Relaxed surfaces of YCu3S3 (R-3)

Miller indices refer to the conventional cell with roughly a = 6.7 Å, c = 19.1 Å. A slab's termination, or an adsorbate's site, needn't be the most stable one. Unless it was free, the lattice is the bulk crystal's, which may come from another functional.

A (11-23) slab (24 Cu, 24 S and 8 Y atoms), relaxed in r2SCAN:
56
Lattice="7.4415 0 0 2.9788 11.1412 0 0 0 25.962" pbc="T T F"
S 3.994 2.925 8.196
S 4.943 6.602 8.156
S 6.023 10.375 8.166
Cu 5.629 4.493 8.266
Cu 4.657 0.761 8.373
Cu 6.468 8.2 8.445
S 7.785 3.869 8.483
Y 1.733 1.484 8.65
Y 2.696 5.298 8.646
S 6.809 0.205 8.788
S 8.704 7.571 8.781
Cu 6.355 2.354 9.528
Cu 7.225 5.979 9.505
Cu 8.226 9.717 9.505
Cu 3.822 2.961 10.533
Cu 4.812 6.632 10.473
Cu 5.815 10.392 10.481
S 3.131 5.135 11.248
S 4.114 8.848 11.249
S 2.141 1.397 11.265
Y 7.181 0.041 11.501
Y 9.166 7.498 11.492
S 5.794 2.446 11.75
S 6.788 6.131 11.766
S 7.785 9.848 11.772
Cu 6.138 8.265 12.336
Cu 4.197 0.889 12.363
Cu 5.127 4.612 12.437
Cu 3.798 8.919 13.525
Cu 1.75 1.5 13.599
Cu 2.788 5.266 13.626
S 1.14 3.682 14.19
S 2.137 7.4 14.196
S 3.131 11.085 14.212
Y 6.207 2.348 14.461
Y 7.201 6.033 14.47
S 3.805 0.993 14.697
S 4.811 4.682 14.713
S 5.795 8.396 14.714
Cu 5.103 10.569 15.429
Cu 3.11 3.138 15.481
Cu 4.114 6.899 15.489
Cu 7.033 0.036 16.434
Cu 8.141 3.814 16.457
Cu 9.142 7.552 16.457
S 6.579 2.184 17.174
S 7.663 5.959 17.181
Y 4.214 0.905 17.312
Y 6.229 8.233 17.316
Cu 2.457 5.33 17.517
S 8.582 9.661 17.479
Cu 1.289 1.629 17.589
Cu 3.297 9.038 17.696
S 2.902 3.156 17.796
S 3.983 6.929 17.806
S 4.931 10.606 17.766

A (11-26) slab (30 Cu, 30 S and 10 Y atoms), relaxed in r2SCAN:
70
Lattice="9.9854 0 0 -4.4398 10.6437 0 0 0 25.3074" pbc="T T F"
S 1.069 4.601 7.384
S 2.383 1.121 7.643
S -0.486 7.986 7.638
Y 3.481 3.492 8.096
Y 1.978 7.105 8.079
Cu -1.978 9.581 8.058
Cu 0.698 2.538 8.185
Cu -0.648 5.795 8.195
S 3.036 9.544 8.244
S 5.968 2.531 8.273
S 4.514 6.048 8.272
Cu 4.755 8.238 8.743
Cu 7.512 1.036 8.795
Cu 6.22 4.677 8.778
S -3.392 8.988 9.831
S -0.565 1.873 9.917
S -1.966 5.388 9.966
Cu 4.623 10.266 10.243
Y 2.029 0.86 10.322
Cu 7.481 3.097 10.308
Cu 6.183 6.755 10.31
Y -0.878 7.951 10.334
Cu 5.077 2.129 10.398
Cu 3.648 5.683 10.428
Cu 2.176 9.216 10.385
S 3.098 3.368 10.739
S 1.638 6.931 10.72
S 0.104 10.467 10.755
S 6.511 2.712 12.334
S 5.06 6.276 12.258
S 3.571 9.834 12.266
Cu 6.067 0.412 12.478
Cu 4.585 4.025 12.489
Cu 3.085 7.549 12.516
Y 9.045 1.711 12.63
Y 7.592 5.229 12.678
Cu 2.066 2.915 12.819
Cu 0.584 6.528 12.83
Cu -0.873 10.034 12.792
S 1.592 0.664 13.05
S 0.141 4.228 12.974
S -1.36 7.749 13.042
S 5.013 0.009 14.588
S 3.554 3.572 14.568
S 2.107 7.116 14.552
Cu 3.003 1.257 14.879
Cu 1.575 4.811 14.909
Cu 0.035 8.367 14.923
Cu 0.468 0.185 14.997
Cu -0.83 3.843 14.999
Y 4.623 6.08 14.985
Y 3.09 9.633 14.974
Cu -2.411 7.318 15.064
S 8.617 1.552 15.342
S 7.217 5.067 15.391
S 5.604 8.596 15.476
Cu 0.432 2.262 16.529
Cu -0.86 5.904 16.513
Cu -2.543 9.345 16.564
S 2.138 0.891 17.036
S 0.684 4.409 17.035
Cu 7.299 1.145 17.112
Cu 5.954 4.402 17.123
S -0.825 8.039 17.063
Y 3.171 3.448 17.211
Cu 4.19 8.003 17.249
Y 0.234 10.479 17.228
S 4.268 5.819 17.664
S 2.698 9.597 17.67
S 5.582 2.339 17.923

A (10-11) slab (12 Cu, 12 S and 4 Y atoms), relaxed in r2SCAN:
28
Lattice="6.6583 0 0 -3.3292 6.6552 0 0 0 25.4202" pbc="T T F"
S 1.059 0.918 7.614
Cu 5.681 0.237 8.288
S 2.183 4.578 8.537
Cu -2.365 5.559 8.716
Y 0.093 2.919 9.056
S 4.39 1.562 9.48
Cu 2.192 0.87 9.679
Cu 1.118 5.786 10.217
S -1.057 5.076 10.418
Y 3.34 3.626 10.857
S 1.109 2.059 11.359
Cu 5.516 1.325 11.498
Cu -2.223 6.408 11.971
S 2.238 5.725 12.258
S 4.421 2.596 13.163
Cu 2.223 1.913 13.449
Cu 4.471 0.34 13.922
S -1.109 6.262 14.061
Y 3.318 4.695 14.563
S 1.057 3.245 15.002
Cu -1.118 2.535 15.203
Cu 1.138 0.795 15.741
S 5.598 0.103 15.94
Y -0.093 5.402 16.365
Cu 2.365 2.762 16.705
S 4.475 3.742 16.883
Cu 4.306 1.428 17.132
S 2.27 0.747 17.806
